Relaxed structures from a DFT study of these cases:
- dicarbonyl(cyclopentadienyl)(ethyl)ruthenium adsorbed on amorphous Si3N4 with 4.3 NH2 and 4.3 NH per nm²
- the reaction RuCpEt(CO)2 → RuC9H10O2* (in which the surface's Si-N bond parts; RuCpEt(CO)2 = dicarbonyl(cyclopentadienyl)(ethyl)ruthenium) on amorphous Si3N4 with 4.3 NH2 and 4.3 NH per nm²
- the reaction N-H* + RuCpEt(CO)2 → N-RuEt(CO)2* + CpH (RuCpEt(CO)2 = dicarbonyl(cyclopentadienyl)(ethyl)ruthenium) on amorphous Si3N4 with 4.3 NH2 and 4.3 NH per nm²
- the reaction RuCpEt(CO)2 → Ru(C5H5)Et(CO)* + CO (RuCpEt(CO)2 = dicarbonyl(cyclopentadienyl)(ethyl)ruthenium) on amorphous Si3N4 with 4.3 NH2 and 4.3 NH per nm²
- the reaction N-H* + RuCpEt(CO)2 → N-Ru(C5H5)(CO)2* + C2H6 (RuCpEt(CO)2 = dicarbonyl(cyclopentadienyl)(ethyl)ruthenium) on amorphous Si3N4 with 4.3 NH2 and 4.3 NH per nm²

They can include metastable forms and reference structures, such as a clean host or a free molecule. Learned potentials proposed many of the starting structures, and made any amorphous part.

A slab (C4H32N46O2RuSi31), relaxed in r2SCAN+rVV10 with the first 39 atoms held:
116
Lattice="10.7284 0 0 0.5929 10.8538 0 0 0 30" pbc="T T F"
H 2.188 4.547 6
H 5.754 2.33 6.18
H 10.494 4.26 6.169
H 3.997 7.335 6.398
H 6.981 8.052 6.418
H 3.483 2.948 6.589
H 6.258 10.457 6.727
H 5.228 4.858 6.786
Si 1.007 4.578 6.898
H 1.956 8.568 7.009
H 10.335 1.802 7.178
N 3.734 6.919 7.282
Si 5.192 1.868 7.478
N 3.711 2.662 7.536
N 8.811 6.255 7.483
H 2.967 10.382 7.474
N 5.474 0.144 7.553
H 8.732 0.884 7.606
H 11.187 8.916 7.608
N 0.959 6.191 7.706
Si 7.428 7.49 7.714
N 8.138 0.096 7.828
Si 4.791 5.75 7.882
Si 2.231 7.385 7.867
N 10.335 8.554 8.019
N 1.193 3.546 8.276
Si 10.277 6.88 8.401
N 3.258 10.443 8.433
Si 10.619 2.415 8.501
N 6.178 6.616 8.522
Si 6.696 0.455 8.708
N 6.376 2.136 8.84
Si 2.89 3.427 8.774
Si 9.291 9.658 8.783
Si 8.696 4.95 8.914
N 7.897 8.588 8.904
N 9.094 3.269 8.985
N 3.942 4.813 9.137
N 2.371 7.853 9.543
N 0.543 1.135 9.546
Si 2.266 0.796 9.613
Si 3.488 9.258 9.624
Si 7.5 3.03 9.837
N 9.799 5.97 9.788
N 7.274 4.74 9.892
N 3.061 2.272 10.015
N 4.98 8.618 9.995
Si 6.639 8.914 10.04
Si 6.425 6.2 10.217
N 7.096 10.53 10.343
N 9.633 10.532 10.309
Si 3.914 5.096 10.827
N 3.448 10.561 10.796
Si 10.527 0.256 10.867
Si 1.961 7.067 11.108
N 7.043 7.587 11.097
N 5.012 6.282 11.247
N 2.291 5.34 11.291
Si 10.033 5.756 11.448
N 7.799 2.467 11.461
N 0.985 9.661 11.534
Si 8.421 10.342 11.508
Si 3.642 2.452 11.645
N 4.615 3.797 11.619
Si 4.698 7.941 11.613
N 10.514 4.116 11.799
N 11.112 7.059 11.78
N 3.033 7.991 12.146
N 4.75 1.279 12.245
N 10.489 1.345 12.244
Si 4.409 10.703 12.24
Si 9.447 2.765 12.268
Si 1.424 4.25 12.4
Si 10.652 8.595 12.433
N 8.967 8.871 12.373
Si 6.461 1.787 12.541
H 5.093 4.012 12.491
N 8.726 6.031 12.515
Si 7.92 7.519 12.547
N 2.206 2.696 12.629
N 5.281 9.274 12.572
Si 2.146 9.381 12.803
N 7.385 0.396 12.895
Si 1.27 1.338 13.205
H 8.566 5.334 13.231
N 2.977 10.824 13.283
H 5.765 9.11 13.449
H 7.827 10.679 13.714
N 6.221 2.92 13.807
N 9.108 3.196 13.919
N 0.869 8.896 13.884
N 1.292 4.865 14.016
N 7.028 7.645 14.031
H 0.994 5.831 14.102
H 7.03 3.409 14.166
H 6.379 6.895 14.239
H 9.861 3.732 14.343
H 8.755 2.486 14.548
H 5.56 2.676 14.53
H 2.107 4.729 14.599
H 7.609 7.798 14.847
N 0.762 1.274 14.882
H 9.729 7.651 15.082
H 10.831 1.976 15.192
H 1.559 1.283 15.508
Ru 10.972 9.916 15.505
C 8.877 0.009 15.817
O 7.871 0.557 16.008
C 10.061 8.096 16.026
H 1.249 7.082 16.116
C 11.061 7.173 16.704
H 9.19 8.257 16.667
H 10.647 6.165 16.825
C 0.572 10.287 17.27
H 0.611 7.533 17.697
O 0.853 10.506 18.369

A slab (H28N46Si31), relaxed in r2SCAN+rVV10 with the first 39 atoms held:
105
Lattice="10.7284 0 0 0.5929 10.8538 0 0 0 30" pbc="T T F"
H 2.188 4.547 6
H 5.754 2.33 6.18
H 10.494 4.261 6.169
H 3.997 7.335 6.398
H 6.981 8.052 6.417
H 3.483 2.948 6.589
H 6.258 10.457 6.727
H 5.228 4.859 6.786
Si 1.007 4.577 6.898
H 1.956 8.568 7.009
H 10.335 1.802 7.178
N 3.734 6.919 7.282
Si 5.192 1.868 7.478
N 3.711 2.662 7.536
N 8.811 6.255 7.483
H 2.967 10.382 7.474
N 5.474 0.144 7.553
H 8.732 0.884 7.606
H 11.187 8.916 7.608
N 0.959 6.191 7.706
Si 7.428 7.49 7.714
N 8.138 0.096 7.828
Si 4.791 5.75 7.882
Si 2.231 7.385 7.867
N 10.335 8.554 8.019
N 1.193 3.546 8.275
Si 10.277 6.88 8.401
N 3.258 10.443 8.433
Si 10.619 2.415 8.501
N 6.178 6.616 8.522
Si 6.697 0.455 8.707
N 6.376 2.136 8.839
Si 2.889 3.427 8.774
Si 9.291 9.658 8.783
Si 8.696 4.95 8.914
N 7.897 8.588 8.904
N 9.094 3.269 8.985
N 3.942 4.813 9.137
N 2.371 7.853 9.543
Si 2.262 0.795 9.617
N 0.541 1.138 9.56
Si 3.485 9.262 9.629
Si 7.499 3.027 9.84
N 9.797 5.968 9.783
N 7.277 4.74 9.898
N 3.079 2.261 9.997
N 4.979 8.625 9.998
Si 6.638 8.918 10.039
Si 6.423 6.199 10.215
N 7.103 10.531 10.344
N 9.648 10.524 10.317
Si 3.923 5.091 10.825
N 3.427 10.559 10.808
Si 10.532 0.269 10.904
Si 1.964 7.063 11.103
N 7.033 7.589 11.098
N 5.012 6.282 11.249
N 2.299 5.338 11.284
Si 10.028 5.745 11.44
N 7.794 2.451 11.458
Si 8.427 10.34 11.508
Si 3.657 2.449 11.622
N 4.644 3.788 11.594
Si 4.701 7.944 11.613
N 0.962 9.672 11.606
N 10.51 4.112 11.793
N 11.108 7.046 11.76
N 3.034 7.986 12.144
N 4.739 1.267 12.246
N 10.506 1.354 12.277
Si 9.448 2.755 12.275
Si 4.374 10.704 12.268
Si 1.429 4.239 12.369
Si 10.635 8.572 12.419
N 8.957 8.861 12.371
Si 6.454 1.771 12.544
H 5.113 4.004 12.47
N 8.735 6.032 12.523
Si 7.915 7.513 12.543
N 2.226 2.71 12.578
N 5.262 9.276 12.584
Si 2.14 9.36 12.834
N 7.39 0.386 12.901
H 8.515 5.302 13.189
Si 1.307 1.402 13.276
N 2.938 10.813 13.316
H 5.752 9.115 13.457
H 7.858 10.666 13.722
N 6.21 2.887 13.822
N 9.058 3.208 13.913
N 0.856 8.804 13.874
N 1.303 4.843 14
N 7.027 7.636 14.033
H 0.951 5.791 14.067
H 7.018 3.354 14.212
H 6.392 6.877 14.25
H 9.842 3.717 14.313
H 8.862 2.417 14.517
H 5.477 2.696 14.487
H 2.164 4.784 14.53
H 0.967 8.127 14.614
H 7.611 7.804 14.842
N 1.017 1.77 14.915
H 0.77 2.709 15.182
H 0.615 1.07 15.518

A slab (C8H38N46ORuSi31), relaxed in r2SCAN+rVV10 with the first 39 atoms held:
125
Lattice="10.7284 0 0 0.5929 10.8538 0 0 0 30" pbc="T T F"
H 2.188 4.547 6
H 5.754 2.33 6.18
H 10.494 4.261 6.169
H 3.997 7.335 6.398
H 6.981 8.052 6.417
H 3.483 2.948 6.589
H 6.258 10.457 6.727
H 5.228 4.859 6.786
Si 1.007 4.577 6.898
H 1.956 8.568 7.009
H 10.335 1.802 7.178
N 3.734 6.919 7.282
Si 5.192 1.868 7.478
N 3.711 2.662 7.536
N 8.811 6.255 7.483
H 2.967 10.382 7.474
N 5.474 0.144 7.553
H 8.732 0.884 7.606
H 11.187 8.916 7.608
N 0.959 6.191 7.706
Si 7.428 7.49 7.714
N 8.138 0.096 7.828
Si 4.791 5.75 7.882
Si 2.231 7.385 7.867
N 10.335 8.554 8.019
N 1.193 3.546 8.275
Si 10.277 6.88 8.401
N 3.258 10.443 8.433
Si 10.619 2.415 8.501
N 6.178 6.616 8.522
Si 6.697 0.455 8.707
N 6.376 2.136 8.839
Si 2.889 3.427 8.774
Si 9.291 9.658 8.783
Si 8.696 4.95 8.914
N 7.897 8.588 8.904
N 9.094 3.269 8.985
N 3.942 4.813 9.137
N 2.371 7.853 9.543
Si 2.265 0.795 9.618
N 0.542 1.143 9.569
Si 3.487 9.259 9.627
Si 7.499 3.026 9.843
N 9.796 5.968 9.781
N 7.278 4.741 9.9
N 3.082 2.262 9.998
N 4.981 8.624 9.995
Si 6.639 8.917 10.039
Si 6.423 6.2 10.216
N 7.103 10.53 10.344
N 9.647 10.529 10.316
Si 3.924 5.091 10.826
N 3.432 10.557 10.805
Si 10.529 0.272 10.905
Si 1.966 7.062 11.103
N 7.03 7.591 11.104
N 5.011 6.283 11.246
N 2.303 5.339 11.293
Si 10.028 5.748 11.437
N 7.799 2.451 11.461
Si 8.426 10.336 11.508
Si 3.67 2.452 11.62
N 4.657 3.791 11.594
Si 4.705 7.944 11.612
N 0.96 9.678 11.602
N 11.108 7.051 11.749
N 10.507 4.108 11.78
N 3.036 7.991 12.137
N 4.745 1.266 12.24
N 10.507 1.358 12.293
Si 9.44 2.767 12.277
Si 4.383 10.705 12.26
Si 1.421 4.247 12.373
Si 10.637 8.571 12.416
N 8.961 8.858 12.368
H 5.085 4.028 12.484
N 8.743 6.037 12.528
Si 6.458 1.77 12.559
N 2.236 2.72 12.576
Si 7.915 7.513 12.55
N 5.257 9.276 12.589
Si 2.142 9.36 12.821
N 7.392 0.381 12.898
Si 1.325 1.401 13.229
H 8.504 5.292 13.171
N 2.934 10.823 13.297
H 5.786 9.114 13.441
H 7.893 10.68 13.736
N 6.214 2.822 13.869
N 9.039 3.248 13.896
N 0.866 8.801 13.87
N 1.22 4.839 13.994
N 7.024 7.646 14.033
H 0.678 5.693 14.056
H 6.908 3.475 14.193
H 9.788 3.764 14.345
H 6.352 6.919 14.252
H 5.355 2.823 14.394
H 8.674 2.546 14.527
H 2.072 4.96 14.53
H 0.989 8.098 14.585
N 0.984 1.814 14.918
H 7.593 7.812 14.853
H 0.671 2.784 14.965
H 5.289 10.779 15.245
H 0.245 1.241 15.317
O 3.934 4.348 15.449
C 3.37 3.373 15.791
H 2.914 9.715 15.877
C 4.134 0.112 16.147
Ru 2.621 1.849 16.389
C 3.485 10.388 16.499
H 0.477 3.454 16.802
C 4.482 1.024 17.193
H 5.38 1.62 17.239
C 1.2 2.995 17.492
C 2.484 0.026 17.765
H 2.266 4.861 17.819
H 0.634 2.271 18.091
C 3.468 0.972 18.201
H 2.181 10.6 18.296
C 1.758 4.084 18.396
H 0.97 4.571 18.984
H 3.481 1.492 19.145
H 2.489 3.687 19.104

A slab (C8H38N46ORuSi31), relaxed in r2SCAN+rVV10 with the first 39 atoms held:
125
Lattice="10.7284 0 0 0.5929 10.8538 0 0 0 30" pbc="T T F"
H 2.188 4.547 6
H 5.754 2.33 6.18
H 10.494 4.26 6.169
H 3.997 7.335 6.398
H 6.981 8.052 6.418
H 3.483 2.948 6.589
H 6.258 10.457 6.727
H 5.228 4.858 6.786
Si 1.007 4.578 6.898
H 1.956 8.568 7.009
H 10.335 1.802 7.178
N 3.734 6.919 7.282
Si 5.192 1.868 7.478
N 3.711 2.662 7.536
N 8.811 6.255 7.483
H 2.967 10.382 7.474
N 5.474 0.144 7.553
H 8.732 0.884 7.606
H 11.187 8.916 7.608
N 0.959 6.191 7.706
Si 7.428 7.49 7.714
N 8.138 0.096 7.828
Si 4.791 5.75 7.882
Si 2.231 7.385 7.867
N 10.335 8.554 8.019
N 1.193 3.546 8.275
Si 10.277 6.88 8.401
N 3.258 10.443 8.433
Si 10.619 2.415 8.501
N 6.178 6.616 8.522
Si 6.696 0.455 8.708
N 6.376 2.136 8.839
Si 2.89 3.427 8.774
Si 9.291 9.658 8.783
Si 8.696 4.95 8.914
N 7.897 8.588 8.904
N 9.094 3.269 8.985
N 3.942 4.813 9.137
N 2.371 7.853 9.543
Si 2.265 0.795 9.617
N 0.542 1.144 9.57
Si 3.487 9.259 9.627
Si 7.499 3.027 9.844
N 9.797 5.967 9.781
N 7.278 4.741 9.899
N 3.084 2.261 9.996
N 4.981 8.624 9.994
Si 6.639 8.917 10.04
Si 6.423 6.2 10.216
N 7.103 10.53 10.344
N 9.647 10.53 10.317
Si 3.924 5.091 10.825
N 3.432 10.557 10.804
Si 10.529 0.273 10.907
Si 1.966 7.063 11.102
N 7.03 7.591 11.103
N 5.011 6.283 11.246
N 2.303 5.339 11.291
Si 10.027 5.747 11.437
N 7.797 2.453 11.464
Si 8.426 10.337 11.509
Si 3.672 2.452 11.617
N 4.659 3.791 11.592
Si 4.704 7.943 11.612
N 0.96 9.678 11.604
N 11.107 7.05 11.749
N 10.506 4.108 11.782
N 3.036 7.991 12.137
N 4.746 1.265 12.238
N 10.509 1.359 12.296
Si 9.44 2.767 12.28
Si 4.383 10.705 12.258
Si 1.421 4.247 12.371
Si 10.637 8.571 12.417
N 8.961 8.859 12.368
H 5.087 4.026 12.482
N 8.743 6.037 12.528
Si 7.915 7.513 12.55
Si 6.457 1.77 12.561
N 2.238 2.721 12.571
N 5.257 9.275 12.588
Si 2.141 9.359 12.824
N 7.393 0.382 12.899
Si 1.329 1.403 13.229
H 8.503 5.292 13.172
N 2.934 10.822 13.298
H 5.792 9.113 13.436
H 7.893 10.68 13.737
N 6.202 2.821 13.871
N 9.038 3.244 13.9
N 0.865 8.799 13.871
N 1.224 4.841 13.991
N 7.025 7.647 14.032
H 0.68 5.693 14.051
H 6.896 3.464 14.213
H 6.354 6.92 14.256
H 5.346 2.795 14.403
H 9.786 3.76 14.35
H 8.678 2.537 14.528
H 2.078 4.968 14.523
H 0.991 8.092 14.583
N 1.007 1.823 14.918
H 7.592 7.82 14.852
H 0.686 2.79 14.967
H 5.148 10.701 15.133
H 0.277 1.246 15.331
O 3.91 4.434 15.535
C 3.37 3.434 15.842
C 4.091 0.097 16.072
H 2.82 9.733 16.052
Ru 2.658 1.872 16.382
C 3.468 10.417 16.581
H 0.733 3.724 16.779
C 4.569 1.031 17.037
H 5.481 1.605 16.964
C 1.136 2.944 17.438
H 0.319 2.227 17.607
C 2.619 0.115 17.856
C 3.661 1.056 18.146
H 2.363 10.75 18.485
H 2.382 4.262 18.629
C 1.539 3.579 18.758
H 3.789 1.613 19.059
H 0.716 4.152 19.202
H 1.838 2.83 19.494

A slab (H28N46Si31), relaxed in r2SCAN+rVV10 with the first 39 atoms held:
105
Lattice="10.7284 0 0 0.5929 10.8538 0 0 0 30" pbc="T T F"
H 2.188 4.547 6
H 5.754 2.33 6.18
H 10.494 4.26 6.169
H 3.997 7.335 6.398
H 6.981 8.052 6.418
H 3.483 2.948 6.589
H 6.258 10.457 6.727
H 5.228 4.858 6.786
Si 1.007 4.578 6.898
H 1.956 8.568 7.009
H 10.335 1.802 7.178
N 3.734 6.919 7.282
Si 5.192 1.868 7.478
N 3.711 2.662 7.536
N 8.811 6.255 7.483
H 2.967 10.382 7.474
N 5.474 0.144 7.553
H 8.732 0.884 7.606
H 11.187 8.916 7.608
N 0.959 6.191 7.706
Si 7.428 7.49 7.714
N 8.138 0.096 7.828
Si 4.791 5.75 7.882
Si 2.231 7.385 7.867
N 10.335 8.554 8.019
N 1.193 3.546 8.276
Si 10.277 6.88 8.401
N 3.258 10.443 8.433
Si 10.619 2.415 8.501
N 6.178 6.616 8.522
Si 6.696 0.455 8.708
N 6.376 2.136 8.84
Si 2.89 3.427 8.774
Si 9.291 9.658 8.783
Si 8.696 4.95 8.914
N 7.897 8.588 8.904
N 9.094 3.269 8.985
N 3.942 4.813 9.137
N 2.371 7.853 9.543
Si 2.262 0.796 9.616
N 0.54 1.134 9.554
Si 3.483 9.262 9.631
Si 7.498 3.028 9.838
N 9.795 5.968 9.782
N 7.275 4.74 9.895
N 3.073 2.264 10.003
N 4.979 8.627 10
Si 6.638 8.919 10.04
Si 6.425 6.2 10.216
N 7.101 10.532 10.346
N 9.645 10.516 10.317
Si 3.92 5.09 10.826
N 3.426 10.562 10.811
Si 10.533 0.256 10.89
Si 1.964 7.059 11.095
N 7.037 7.593 11.1
N 5.014 6.28 11.247
N 2.294 5.335 11.278
Si 10.033 5.749 11.439
N 7.791 2.456 11.458
Si 8.426 10.342 11.512
Si 3.641 2.448 11.635
N 4.628 3.787 11.608
Si 4.698 7.941 11.613
N 0.971 9.667 11.595
N 11.109 7.057 11.744
N 10.512 4.114 11.788
N 3.033 7.982 12.135
N 4.73 1.269 12.261
N 10.488 1.351 12.258
Si 9.446 2.763 12.265
Si 4.369 10.701 12.271
Si 1.427 4.247 12.386
Si 10.636 8.568 12.423
N 8.96 8.869 12.39
Si 6.45 1.776 12.544
H 5.103 4.007 12.479
N 8.732 6.032 12.514
Si 7.917 7.514 12.546
N 2.207 2.698 12.596
N 5.256 9.273 12.59
Si 2.139 9.338 12.84
N 7.383 0.39 12.902
H 8.549 5.325 13.214
Si 1.262 1.373 13.254
N 2.929 10.805 13.328
H 5.755 9.114 13.459
H 7.846 10.669 13.722
N 6.225 2.899 13.819
N 9.094 3.201 13.915
N 0.892 8.662 13.887
N 1.31 4.882 13.997
N 7.025 7.629 14.036
H 1.079 5.87 14.074
H 7.046 3.355 14.197
H 6.365 6.883 14.223
H 9.848 3.77 14.296
H 8.915 2.422 14.537
H 5.508 2.708 14.502
H 2.12 4.7 14.575
H 0.599 9.272 14.642
H 7.617 7.739 14.85
N 0.81 1.532 14.905
H 0.428 2.408 15.229
H 1.538 1.225 15.535

A slab (C7H32N46O2RuSi31), relaxed in r2SCAN+rVV10 with the first 39 atoms held:
119
Lattice="10.7284 0 0 0.5929 10.8538 0 0 0 30" pbc="T T F"
H 2.188 4.547 6
H 5.754 2.33 6.18
H 10.494 4.26 6.169
H 3.997 7.335 6.398
H 6.981 8.052 6.418
H 3.483 2.948 6.589
H 6.258 10.457 6.727
H 5.228 4.858 6.786
Si 1.007 4.578 6.898
H 1.956 8.568 7.009
H 10.335 1.802 7.178
N 3.734 6.919 7.282
Si 5.192 1.868 7.478
N 3.711 2.662 7.536
N 8.811 6.255 7.483
H 2.967 10.382 7.474
N 5.474 0.144 7.553
H 8.732 0.884 7.606
H 11.187 8.916 7.608
N 0.959 6.191 7.706
Si 7.428 7.49 7.714
N 8.138 0.096 7.828
Si 4.791 5.75 7.882
Si 2.231 7.385 7.867
N 10.335 8.554 8.019
N 1.193 3.546 8.276
Si 10.277 6.88 8.401
N 3.258 10.443 8.433
Si 10.619 2.415 8.501
N 6.178 6.616 8.522
Si 6.696 0.455 8.708
N 6.376 2.136 8.84
Si 2.89 3.427 8.774
Si 9.291 9.658 8.783
Si 8.696 4.95 8.914
N 7.897 8.588 8.904
N 9.094 3.269 8.985
N 3.942 4.813 9.137
N 2.371 7.853 9.543
Si 2.265 0.795 9.616
N 0.543 1.139 9.554
Si 3.486 9.26 9.628
Si 7.498 3.028 9.841
N 9.793 5.972 9.784
N 7.276 4.741 9.896
N 3.08 2.261 9.999
N 4.98 8.624 9.996
Si 6.638 8.919 10.039
Si 6.423 6.199 10.217
N 7.101 10.532 10.345
N 9.643 10.531 10.311
Si 3.922 5.086 10.827
N 3.431 10.558 10.81
Si 10.526 0.276 10.888
Si 1.97 7.054 11.099
N 7.024 7.595 11.108
N 5.011 6.278 11.247
N 2.298 5.331 11.285
Si 10.03 5.747 11.44
N 7.793 2.456 11.46
Si 8.427 10.341 11.509
Si 3.65 2.445 11.63
N 4.635 3.785 11.604
Si 4.711 7.941 11.612
N 0.97 9.677 11.573
N 10.509 4.111 11.781
N 0.386 7.047 11.752
N 3.037 7.985 12.136
N 4.743 1.269 12.253
N 10.491 1.356 12.263
Si 9.444 2.764 12.273
Si 4.385 10.704 12.265
Si 1.424 4.23 12.374
Si 10.645 8.572 12.401
N 8.969 8.862 12.36
Si 6.459 1.774 12.549
H 5.109 4.003 12.478
N 8.735 6.035 12.52
Si 7.919 7.517 12.548
N 2.213 2.691 12.583
N 5.257 9.272 12.594
Si 2.146 9.365 12.803
N 7.386 0.383 12.9
H 8.546 5.331 13.222
Si 1.268 1.375 13.26
N 2.946 10.816 13.317
H 5.803 9.127 13.438
H 7.885 10.676 13.735
N 6.225 2.895 13.823
N 9.089 3.205 13.916
N 0.875 8.781 13.857
N 1.284 4.825 13.997
N 7.038 7.658 14.038
H 0.973 5.784 14.099
H 7.036 3.368 14.2
H 6.329 6.957 14.22
H 9.827 3.782 14.312
H 8.885 2.438 14.545
H 5.504 2.71 14.503
H 2.085 4.665 14.593
N 0.834 1.543 14.91
H 7.635 7.706 14.855
H 2.662 6.859 14.983
H 0.41 2.397 15.235
H 3.607 9.331 15.394
H 1.563 1.254 15.548
Ru 0.778 8.455 15.776
C 2.583 7.375 15.94
C 10.346 7.114 15.995
O 9.604 6.233 16.147
C 3.395 8.579 16.146
C 2.703 6.611 17.195
H 2.19 5.679 17.387
C 3.909 8.529 17.415
C 0.633 8.794 17.634
H 4.539 9.281 17.871
C 3.485 7.306 18.06
O 0.511 9.06 18.746
H 3.707 7.038 19.083

A slab (C7H32N46O2RuSi31), relaxed in r2SCAN+rVV10 with the first 39 atoms held:
119
Lattice="10.7284 0 0 0.5929 10.8538 0 0 0 30" pbc="T T F"
H 2.188 4.547 6
H 5.754 2.33 6.18
H 10.494 4.26 6.169
H 3.997 7.335 6.398
H 6.981 8.052 6.418
H 3.483 2.948 6.589
H 6.258 10.457 6.727
H 5.228 4.858 6.786
Si 1.007 4.578 6.898
H 1.956 8.568 7.009
H 10.335 1.802 7.178
N 3.734 6.919 7.282
Si 5.192 1.868 7.478
N 3.711 2.662 7.536
N 8.811 6.255 7.483
H 2.967 10.382 7.474
N 5.474 0.144 7.553
H 8.732 0.884 7.606
H 11.187 8.916 7.608
N 0.959 6.191 7.706
Si 7.428 7.49 7.714
N 8.138 0.096 7.828
Si 4.791 5.75 7.882
Si 2.231 7.385 7.867
N 10.335 8.554 8.019
N 1.193 3.546 8.276
Si 10.277 6.88 8.401
N 3.258 10.443 8.433
Si 10.619 2.415 8.501
N 6.178 6.616 8.522
Si 6.696 0.455 8.708
N 6.376 2.136 8.84
Si 2.89 3.427 8.774
Si 9.291 9.658 8.783
Si 8.696 4.95 8.914
N 7.897 8.588 8.904
N 9.094 3.269 8.985
N 3.942 4.813 9.137
N 2.371 7.853 9.543
N 0.543 1.133 9.542
Si 2.268 0.797 9.611
Si 3.487 9.258 9.625
Si 7.5 3.029 9.837
N 9.802 5.97 9.789
N 7.274 4.739 9.893
N 3.062 2.273 10.016
N 4.979 8.619 9.994
Si 6.639 8.913 10.04
Si 6.424 6.199 10.215
N 7.094 10.53 10.347
N 9.631 10.526 10.311
Si 3.91 5.1 10.827
N 3.454 10.566 10.792
Si 10.531 0.243 10.859
Si 1.957 7.075 11.112
N 7.046 7.583 11.088
N 5.011 6.284 11.247
N 2.288 5.344 11.291
N 7.799 2.462 11.462
Si 10.036 5.76 11.451
N 0.993 9.651 11.518
Si 8.419 10.339 11.512
Si 3.646 2.453 11.643
N 4.614 3.801 11.619
Si 4.694 7.943 11.611
N 10.516 4.116 11.801
N 11.11 7.066 11.791
N 3.033 7.992 12.149
N 4.753 1.28 12.248
N 10.489 1.338 12.234
Si 4.409 10.703 12.237
Si 9.449 2.764 12.265
Si 1.425 4.255 12.402
Si 10.646 8.607 12.444
N 8.953 8.869 12.382
Si 6.464 1.786 12.547
H 5.097 4.02 12.486
N 8.733 6.032 12.519
Si 7.909 7.51 12.546
N 2.208 2.697 12.628
N 5.285 9.275 12.568
Si 2.136 9.376 12.818
N 7.398 0.398 12.909
Si 1.276 1.335 13.182
H 8.543 5.322 13.214
N 2.977 10.824 13.279
H 5.753 9.103 13.453
H 7.823 10.662 13.714
N 6.221 2.91 13.819
N 9.108 3.193 13.914
N 0.846 8.941 13.887
N 1.304 4.863 14.021
N 6.962 7.585 13.997
H 1.021 5.834 14.112
H 6.243 6.876 14.082
H 7.011 3.417 14.19
H 9.835 3.761 14.34
H 5.51 2.713 14.506
H 8.756 2.494 14.555
H 2.124 4.715 14.595
N 0.718 1.28 14.85
H 7.499 7.588 14.856
H 0.126 2.056 15.122
Ru 10.805 10.191 15.376
H 1.485 1.222 15.517
C 9.688 8.858 15.885
H 3.332 10.252 15.968
O 9 8.013 16.273
C 9.318 0.534 16.483
H 1.498 8.451 16.598
C 2.665 10.27 16.819
C 1.409 9.498 16.899
O 8.703 1.305 17.085
C 2.243 0.082 17.988
H 3.078 0.723 18.241
C 0.899 9.758 18.264
H 10.719 9.328 18.662
C 1.73 10.624 18.886
H 1.013 0.178 19.879

A slab (C9H38N46O2RuSi31), relaxed in r2SCAN+rVV10 with the first 39 atoms held:
127
Lattice="10.7284 0 0 0.5929 10.8538 0 0 0 30" pbc="T T F"
H 2.188 4.547 6
H 5.754 2.33 6.18
H 10.494 4.26 6.169
H 3.997 7.335 6.398
H 6.981 8.052 6.418
H 3.483 2.948 6.589
H 6.258 10.457 6.727
H 5.228 4.858 6.786
Si 1.007 4.578 6.898
H 1.956 8.568 7.009
H 10.335 1.802 7.178
N 3.734 6.919 7.282
Si 5.192 1.868 7.478
N 3.711 2.662 7.536
N 8.811 6.255 7.483
H 2.967 10.382 7.474
N 5.474 0.144 7.553
H 8.732 0.884 7.606
H 11.187 8.916 7.608
N 0.959 6.191 7.706
Si 7.428 7.49 7.714
N 8.138 0.096 7.828
Si 4.791 5.75 7.882
Si 2.231 7.385 7.867
N 10.335 8.554 8.019
N 1.193 3.546 8.275
Si 10.277 6.88 8.401
N 3.258 10.443 8.433
Si 10.619 2.415 8.501
N 6.178 6.616 8.522
Si 6.696 0.455 8.708
N 6.376 2.136 8.839
Si 2.89 3.427 8.774
Si 9.291 9.658 8.783
Si 8.696 4.95 8.914
N 7.897 8.588 8.904
N 9.094 3.269 8.985
N 3.942 4.813 9.137
N 2.371 7.853 9.543
Si 2.237 0.798 9.613
N 0.522 1.113 9.584
Si 3.473 9.264 9.632
Si 7.5 3.03 9.834
N 9.793 5.985 9.79
N 7.27 4.737 9.879
N 3.059 2.264 10.004
N 4.984 8.676 10.001
Si 6.643 8.921 10.022
Si 6.401 6.181 10.202
N 7.121 10.537 10.326
N 9.707 10.451 10.349
Si 3.891 5.1 10.822
N 3.359 10.552 10.817
Si 10.546 0.246 10.998
Si 1.966 7.086 11.12
N 6.962 7.583 11.087
N 4.986 6.281 11.21
N 2.276 5.363 11.294
Si 10.023 5.767 11.448
N 7.809 2.471 11.451
Si 8.415 10.341 11.496
Si 3.643 2.469 11.629
N 4.62 3.81 11.599
Si 4.761 7.942 11.598
N 10.516 4.146 11.801
N 11.106 7.086 11.79
N 0.885 9.698 12.019
N 3.075 8.014 12.095
N 4.771 1.287 12.182
Si 4.409 10.734 12.221
N 10.52 1.41 12.275
Si 9.458 2.797 12.274
N 8.831 8.846 12.29
Si 1.428 4.27 12.418
Si 6.475 1.793 12.528
H 5.08 4.034 12.477
N 8.678 6.025 12.481
Si 7.827 7.49 12.543
Si 10.48 8.516 12.506
N 2.228 2.73 12.616
N 5.293 9.297 12.588
N 7.414 0.411 12.885
Si 2.302 9.349 12.923
H 8.609 5.358 13.242
N 2.443 0.023 13.311
Si 1.312 1.397 13.286
H 5.411 9.113 13.577
H 7.909 10.719 13.729
N 6.211 2.901 13.805
N 9.083 3.243 13.915
N 1.287 4.865 14.026
N 6.999 7.491 14.051
H 6.993 3.413 14.185
H 0.984 5.814 14.201
H 9.866 3.731 14.349
N 10.495 8.377 14.268
O 1.955 8.661 14.409
H 8.752 2.505 14.525
H 5.482 2.71 14.476
H 6.924 6.626 14.564
H 1.992 4.589 14.694
H 7.083 8.265 14.692
H 9.598 8.341 14.733
N 0.88 1.525 14.929
C 0.802 8.59 15.094
H 10.722 1.903 15.213
H 1.141 0.749 15.52
H 10.008 6.649 16.198
H 3.306 10.245 16.41
O 8.722 9.796 16.617
C 9.811 9.436 16.846
H 3.537 7.631 16.995
Ru 0.765 8.788 17.026
H 0.711 6.136 17.069
C 10.602 6.842 17.099
C 2.836 9.743 17.243
C 2.958 8.354 17.549
C 1.988 10.331 18.215
H 1.114 0.518 18.265
C 9.746 6.595 18.332
H 9.384 5.559 18.37
H 8.871 7.249 18.35
C 2.195 8.103 18.722
C 1.595 9.311 19.14
H 2.07 7.141 19.196
H 10.297 6.778 19.257
H 0.957 9.443 20
